Relaxed structures from a DFT study of C on Si's site next to interstitial O in Si3N4 (P63/m)

They can include metastable forms and reference structures, such as a clean host or a free molecule. Learned potentials proposed many of the starting structures, and made any amorphous part.

A periodic cell (CN96OSi71, charge -2), relaxed in HSE06:
169
Lattice="0 -13.1593 0 11.3963 -6.5797 0 -3.7988 6.5797 11.6104" pbc="T T T"
N 8.625 -15.303 0.715
Si 5.389 -14.662 0.731
Si 10.037 -14.309 0.705
N 5.188 -12.938 0.729
N 1.387 -11.176 0.731
N 8.972 -11.202 0.72
Si -0.21 -10.489 0.73
Si 7.391 -10.462 0.74
N 0.012 -8.775 0.712
N 7.612 -8.765 0.685
Si 1.601 -8.1 0.735
Si 9.192 -8.093 0.736
N 1.412 -6.375 0.728
N 9.051 -6.365 0.711
N 5.185 -4.509 0.691
Si 3.592 -3.883 0.721
N 1.032 -2.172 0.721
N 3.793 -2.164 0.727
Si 2.415 -1.132 0.728
N 4.834 -8.727 0.763
Si 6.256 -7.667 0.794
N 6.312 -6.65 2.056
Si 6.053 -5.044 2.133
N 10.378 -17.564 2.172
Si 7.826 -15.797 2.176
N 6.247 -15.079 2.17
N 10.014 -13.38 2.161
N 2.39 -13.34 2.179
Si 5.197 -11.989 2.189
Si 9.805 -11.656 2.179
Si 2.229 -11.609 2.19
N 6.592 -10.993 2.177
N 3.825 -10.924 2.23
Si 4.042 -9.194 2.228
N 2.418 -8.564 2.188
N 10.056 -8.518 2.165
Si 1.379 -5.422 2.183
Si 8.947 -5.436 2.178
N 0 -4.385 2.167
N 2.778 -4.395 2.168
N 7.636 -4.323 2.164
Si 0.206 -2.666 2.174
N 8.622 -15.322 3.643
Si 5.39 -14.692 3.624
Si 10.03 -14.309 3.63
N 5.197 -12.966 3.627
N 8.962 -11.303 3.625
N 1.366 -11.194 3.636
Si -0.221 -10.491 3.623
Si 7.418 -10.431 3.63
N 0.004 -8.779 3.635
Si 1.595 -8.094 3.64
Si 9.133 -8.122 3.623
O 4.012 -6.622 3.62
N 1.334 -6.377 3.633
N 9.056 -6.368 3.625
N 5.26 -4.42 3.589
Si 3.61 -3.91 3.611
N 1.027 -2.184 3.625
N 3.791 -2.183 3.621
Si 2.414 -1.155 3.621
N 7.688 -8.842 3.661
N 4.805 -8.716 3.771
C 4.899 -7.32 4.059
N 5.818 -6.827 5.02
Si 5.959 -5.045 5.024
Si 5.196 -12.031 5.079
Si 2.181 -11.671 5.084
N 3.781 -11.028 5.094
N 6.578 -11.018 5.077
Si 3.96 -9.342 5.145
N 2.393 -8.592 5.111
N -1.391 -6.799 5.097
Si 1.375 -5.422 5.074
Si 8.986 -5.449 5.06
Si -1.592 -5.075 5.069
N -0.002 -4.384 5.089
N 2.781 -4.401 5.068
N 7.583 -4.437 5.087
Si 0.207 -2.665 5.081
Si 7.802 -2.706 5.076
N 6.235 -1.962 5.084
N -1.336 -1.928 5.092
N 2.362 -0.225 5.082
N -1.026 2.182 5.085
N 8.612 -15.358 6.531
N 5.203 -12.968 6.54
N 1.359 -11.206 6.537
N 8.969 -11.187 6.526
Si -0.221 -10.492 6.535
Si 7.377 -10.487 6.504
N 7.577 -8.766 6.529
Si 1.575 -8.103 6.547
Si 9.181 -8.107 6.512
Si 6.164 -7.782 6.459
Si -1.391 -7.745 6.536
N 1.41 -6.377 6.533
N 8.981 -6.381 6.528
N 5.176 -4.573 6.516
Si 3.581 -3.904 6.52
N 1.03 -2.198 6.544
N 3.799 -2.193 6.525
Si 5.392 -1.529 6.532
Si 2.414 -1.167 6.533
N -0.011 -8.78 6.559
N 4.791 -8.825 6.564
N 6.162 -6.798 7.92
Si 5.18 -12.012 7.983
N 3.787 -10.985 7.996
N 6.58 -10.989 7.976
Si 3.993 -9.274 8.014
N 2.417 -8.551 7.999
N -1.424 -6.786 7.983
Si 1.377 -5.426 7.982
Si -1.598 -5.058 7.976
Si 5.995 -5.068 7.955
N -0.005 -4.393 7.989
N 2.782 -4.412 7.978
N 7.589 -4.396 7.987
Si 0.208 -2.676 7.991
Si 7.804 -2.684 7.985
N -1.376 -1.969 7.98
N 6.228 -1.971 7.986
N 2.381 -0.217 7.976
Si -2.43 1.145 7.978
Si 2.197 1.501 7.989
N -1.027 2.167 7.986
Si 7.385 -10.482 9.425
N -0.005 -8.769 9.442
N 4.817 -8.752 9.439
N 7.599 -8.767 9.422
Si 1.585 -8.092 9.447
Si -1.385 -7.729 9.437
Si 6.219 -7.728 9.398
N 1.399 -6.368 9.438
N -2.423 -4.6 9.432
N 5.17 -4.623 9.419
Si 3.589 -3.907 9.432
N 1.018 -2.184 9.442
N 3.802 -2.196 9.412
Si -2.203 -1.521 9.435
Si 5.39 -1.521 9.439
Si 2.417 -1.156 9.439
N -2.392 0.203 9.434
N 5.217 0.204 9.433
N 1.368 1.97 9.429
Si -0.213 2.671 9.436
N -2.779 4.402 9.432
Si 5.182 -12.004 10.888
N 3.802 -10.961 10.877
N 6.586 -10.977 10.878
Si 4.011 -9.249 10.895
N 2.434 -8.523 10.889
N -1.417 -6.769 10.88
N 6.206 -6.781 10.856
Si 1.383 -5.412 10.893
Si 6.006 -5.057 10.879
Si -1.584 -5.042 10.887
N 0.005 -4.371 10.901
N 2.788 -4.405 10.885
N 7.599 -4.385 10.881
Si 0.233 -2.651 10.923
Si 7.81 -2.67 10.889
N -1.363 -1.961 10.89
N 6.232 -1.97 10.881
N 2.383 -0.207 10.856
Si -2.419 1.154 10.888
Si 2.206 1.508 10.893
N -1.024 2.181 10.884

A periodic cell (CN96OSi71, charge -2), relaxed in DD-r2SCAN (24.8% exact exchange):
169
Lattice="0 -13.1054 0 11.3496 -6.5527 0 -3.7832 6.5527 11.5686" pbc="T T T"
N 8.588 -15.242 0.713
Si 5.366 -14.599 0.729
Si 9.993 -14.252 0.703
N 5.166 -12.883 0.726
N 8.937 -11.157 0.718
N 1.384 -11.131 0.728
Si -0.206 -10.445 0.727
Si 7.363 -10.42 0.737
N 0.012 -8.738 0.71
N 7.581 -8.729 0.684
Si 1.594 -8.063 0.733
Si 9.153 -8.057 0.734
N 1.406 -6.346 0.726
N 9.012 -6.336 0.71
N 5.166 -4.492 0.689
Si 3.581 -3.868 0.719
N 1.025 -2.164 0.718
N 3.777 -2.155 0.725
Si 2.404 -1.13 0.726
N 4.812 -8.694 0.758
Si 6.227 -7.64 0.793
N 6.275 -6.626 2.05
Si 6.027 -5.026 2.127
N 10.339 -17.489 2.164
Si 7.791 -15.733 2.168
N 6.219 -15.017 2.163
N 2.38 -13.288 2.172
N 9.972 -13.327 2.154
Si 5.177 -11.937 2.181
Si 2.221 -11.564 2.182
Si 9.765 -11.61 2.171
N 3.808 -10.88 2.222
N 6.566 -10.947 2.168
Si 4.024 -9.157 2.219
N 2.408 -8.526 2.181
N 10.013 -8.481 2.157
Si 1.375 -5.398 2.176
Si 8.915 -5.41 2.17
N 0 -4.366 2.16
N 2.77 -4.376 2.161
N 7.604 -4.307 2.156
Si 0.202 -2.654 2.167
N 8.585 -15.261 3.629
Si 5.367 -14.627 3.611
Si 9.987 -14.253 3.617
N 5.175 -12.909 3.614
N 8.927 -11.256 3.612
N 1.363 -11.15 3.623
Si -0.217 -10.448 3.611
Si 7.387 -10.388 3.617
N 7.658 -8.806 3.647
N 0.004 -8.743 3.622
Si 1.588 -8.057 3.627
Si 9.094 -8.085 3.61
O 3.99 -6.596 3.617
N 1.328 -6.348 3.62
N 9.017 -6.338 3.612
N 5.238 -4.406 3.578
Si 3.597 -3.893 3.599
N 1.021 -2.176 3.612
N 3.776 -2.173 3.609
Si 2.402 -1.152 3.609
N 4.783 -8.683 3.756
C 4.88 -7.291 4.045
N 5.799 -6.8 5.001
Si 8.95 -5.424 5.042
Si 5.937 -5.025 5.006
Si 5.176 -11.979 5.061
Si 2.173 -11.625 5.067
N 3.765 -10.982 5.076
N 6.552 -10.971 5.06
Si 3.942 -9.304 5.127
N 2.381 -8.556 5.092
N -1.386 -6.773 5.079
Si 1.371 -5.398 5.055
Si -1.585 -5.056 5.051
N -0.003 -4.366 5.071
N 2.771 -4.381 5.05
N 7.552 -4.416 5.069
Si 0.203 -2.654 5.063
Si 7.768 -2.692 5.058
N 6.207 -1.953 5.066
N -1.333 -1.919 5.074
N 2.353 -0.226 5.064
N -1.02 2.174 5.067
Si 6.139 -7.753 6.435
N 8.575 -15.296 6.508
N 5.181 -12.912 6.516
N 1.355 -11.161 6.514
N 8.934 -11.143 6.503
Si -0.218 -10.449 6.512
Si 7.349 -10.444 6.481
N 4.77 -8.788 6.539
N -0.011 -8.744 6.534
N 7.547 -8.73 6.505
Si 1.568 -8.068 6.523
Si 9.142 -8.071 6.489
Si -1.386 -7.715 6.512
N 8.944 -6.352 6.505
N 1.405 -6.349 6.509
N 5.156 -4.556 6.492
Si 3.569 -3.888 6.497
N 1.023 -2.189 6.52
N 3.783 -2.184 6.502
Si 5.369 -1.52 6.509
Si 2.403 -1.164 6.51
N 6.555 -10.942 7.948
N 6.138 -6.772 7.891
Si -1.59 -5.04 7.947
Si 5.972 -5.05 7.926
N 2.772 -4.392 7.949
N 2.372 -0.218 7.948
Si -2.418 1.143 7.949
Si 5.16 -11.961 7.955
N 3.772 -10.939 7.967
Si 3.975 -9.234 7.985
N 2.405 -8.514 7.97
N -1.417 -6.761 7.954
Si 1.374 -5.401 7.953
N -0.005 -4.374 7.96
N 7.558 -4.378 7.958
Si 0.205 -2.665 7.962
Si 7.77 -2.671 7.957
N -1.373 -1.959 7.952
N 6.2 -1.962 7.957
Si 2.189 1.493 7.96
N -1.021 2.16 7.957
Si 7.357 -10.439 9.392
N -0.005 -8.733 9.408
N 4.796 -8.717 9.405
N 7.568 -8.731 9.388
Si 1.577 -8.056 9.413
Si -1.381 -7.699 9.403
Si 6.192 -7.698 9.364
N 1.393 -6.34 9.404
N -2.411 -4.583 9.398
N 5.151 -4.604 9.385
Si 3.577 -3.892 9.398
N 1.012 -2.176 9.408
N 3.786 -2.187 9.379
Si -2.195 -1.511 9.401
Si 5.367 -1.512 9.405
Si 2.406 -1.153 9.407
N -2.383 0.206 9.401
N 5.195 0.206 9.4
N 1.365 1.962 9.395
Si -0.209 2.659 9.402
N -2.77 4.383 9.398
Si 5.163 -11.952 10.849
N 3.787 -10.916 10.838
N 6.561 -10.93 10.84
N 2.422 -8.487 10.85
N 6.18 -6.756 10.817
N -1.411 -6.744 10.841
Si -1.576 -5.025 10.847
Si 5.983 -5.039 10.839
N 2.778 -4.385 10.845
N 7.568 -4.367 10.842
Si 7.776 -2.658 10.85
N 6.204 -1.96 10.842
N 2.373 -0.208 10.819
Si -2.407 1.152 10.85
N -1.018 2.174 10.845
Si 3.992 -9.21 10.855
Si 1.379 -5.388 10.853
N 0.005 -4.353 10.861
Si 0.229 -2.64 10.882
N -1.36 -1.952 10.851
Si 2.198 1.501 10.854

A periodic cell (CN96OSi71, charge -2), relaxed in r2SCAN:
169
Lattice="0 -13.173 0 11.4081 -6.5865 0 -3.8027 6.5865 11.6245" pbc="T T T"
N 8.632 -15.321 0.716
Si 5.394 -14.674 0.732
Si 10.044 -14.325 0.707
N 5.194 -12.95 0.73
N 1.39 -11.19 0.732
N 8.982 -11.214 0.722
Si -0.207 -10.5 0.73
Si 7.401 -10.473 0.741
N 0.012 -8.783 0.713
N 7.619 -8.773 0.689
Si 1.601 -8.105 0.737
Si 9.2 -8.098 0.738
N 1.414 -6.379 0.729
N 9.058 -6.37 0.714
N 5.193 -4.516 0.693
Si 3.599 -3.889 0.723
N 1.031 -2.175 0.722
N 3.797 -2.167 0.728
Si 2.416 -1.136 0.729
N 4.836 -8.738 0.763
Si 6.257 -7.679 0.798
N 6.306 -6.664 2.066
Si 6.058 -5.054 2.138
N 10.392 -17.581 2.175
Si 7.831 -15.815 2.178
N 6.252 -15.095 2.173
N 2.391 -13.356 2.182
N 10.023 -13.396 2.164
Si 5.204 -11.999 2.191
Si 9.816 -11.67 2.182
Si 2.231 -11.625 2.192
N 6.6 -11.003 2.179
N 3.827 -10.937 2.231
Si 4.043 -9.206 2.229
N 2.419 -8.571 2.191
N 10.065 -8.524 2.168
Si 1.382 -5.425 2.186
Si 8.961 -5.438 2.181
N 0 -4.389 2.17
N 2.784 -4.399 2.172
N 7.643 -4.33 2.167
Si 0.203 -2.668 2.177
N 8.629 -15.339 3.647
Si 5.395 -14.702 3.629
Si 10.038 -14.326 3.635
N 5.203 -12.976 3.632
N 8.972 -11.314 3.63
N 1.37 -11.208 3.641
Si -0.218 -10.502 3.628
Si 7.426 -10.439 3.635
N 0.004 -8.788 3.639
Si 1.596 -8.099 3.645
Si 9.141 -8.128 3.628
O 4.006 -6.628 3.628
N 1.335 -6.381 3.638
N 9.063 -6.372 3.629
N 5.266 -4.428 3.595
Si 3.616 -3.913 3.616
N 1.026 -2.187 3.63
N 3.796 -2.184 3.626
Si 2.414 -1.158 3.626
N 7.694 -8.848 3.664
N 4.812 -8.731 3.772
C 4.906 -7.327 4.057
N 5.831 -6.833 5.026
Si 5.968 -5.05 5.031
Si 5.203 -12.04 5.086
Si 2.185 -11.685 5.091
N 3.785 -11.038 5.1
N 6.586 -11.028 5.084
Si 3.964 -9.35 5.15
N 2.395 -8.599 5.116
N -1.393 -6.808 5.103
Si 8.996 -5.453 5.067
Si 1.378 -5.426 5.08
Si -1.593 -5.082 5.075
N -0.002 -4.388 5.095
N 2.786 -4.404 5.075
N 7.592 -4.438 5.094
Si 0.205 -2.667 5.088
Si 7.808 -2.705 5.082
N 6.24 -1.962 5.09
N -1.339 -1.928 5.098
N 2.365 -0.226 5.089
N -1.026 2.184 5.091
N 8.619 -15.373 6.539
N 5.208 -12.979 6.548
N 1.362 -11.219 6.545
N 8.979 -11.201 6.534
Si -0.219 -10.503 6.543
Si 7.387 -10.498 6.512
N 7.586 -8.775 6.537
Si 9.19 -8.113 6.521
Si -1.393 -7.754 6.544
Si 6.171 -7.791 6.467
N 1.412 -6.382 6.54
N 8.99 -6.385 6.536
N 5.183 -4.578 6.524
Si 3.587 -3.908 6.528
N 3.803 -2.194 6.533
Si 5.397 -1.527 6.541
Si 2.415 -1.169 6.541
N -0.011 -8.789 6.566
N 4.796 -8.833 6.57
Si 1.577 -8.109 6.554
N 1.029 -2.2 6.552
N 6.169 -6.806 7.93
Si 5.187 -12.023 7.993
N 3.791 -10.995 8.005
N 6.589 -10.999 7.986
Si 3.996 -9.282 8.022
N 2.418 -8.558 8.008
N -1.425 -6.795 7.993
Si 1.381 -5.429 7.992
Si -1.598 -5.066 7.986
Si 6.002 -5.075 7.965
N -0.005 -4.397 7.998
N 2.786 -4.415 7.988
N 7.596 -4.4 7.996
Si 0.206 -2.678 8.001
Si 7.81 -2.685 7.995
N -1.379 -1.969 7.99
N 6.233 -1.971 7.996
N 2.384 -0.219 7.987
Si -2.431 1.149 7.988
Si 2.2 1.501 7.998
N -1.027 2.17 7.995
Si 7.395 -10.493 9.437
N 7.607 -8.777 9.434
Si -1.388 -7.739 9.448
Si 6.224 -7.737 9.41
N 1.401 -6.373 9.449
N -2.424 -4.607 9.444
N 5.177 -4.628 9.431
Si 3.595 -3.912 9.444
N 3.805 -2.198 9.425
Si -2.206 -1.519 9.447
N -2.395 0.206 9.446
N 5.222 0.206 9.446
N 1.371 1.972 9.44
Si -0.21 2.673 9.447
N -2.784 4.406 9.443
N -0.005 -8.778 9.454
N 4.821 -8.761 9.45
Si 1.586 -8.098 9.458
N 1.018 -2.186 9.454
Si 5.395 -1.52 9.451
Si 2.418 -1.158 9.453
Si 5.189 -12.014 10.902
N 3.806 -10.972 10.89
N 6.594 -10.987 10.892
Si 4.013 -9.258 10.908
N 2.435 -8.53 10.902
N -1.419 -6.779 10.894
N 6.211 -6.79 10.87
Si 1.386 -5.416 10.906
Si -1.585 -5.051 10.9
Si 6.013 -5.065 10.892
N 0.005 -4.376 10.913
N 2.792 -4.408 10.898
N 7.607 -4.389 10.895
Si 0.23 -2.654 10.935
Si 7.816 -2.672 10.902
N -1.367 -1.962 10.903
N 6.236 -1.97 10.894
N 2.385 -0.209 10.872
Si -2.42 1.158 10.902
Si 2.208 1.508 10.907
N -1.023 2.184 10.897
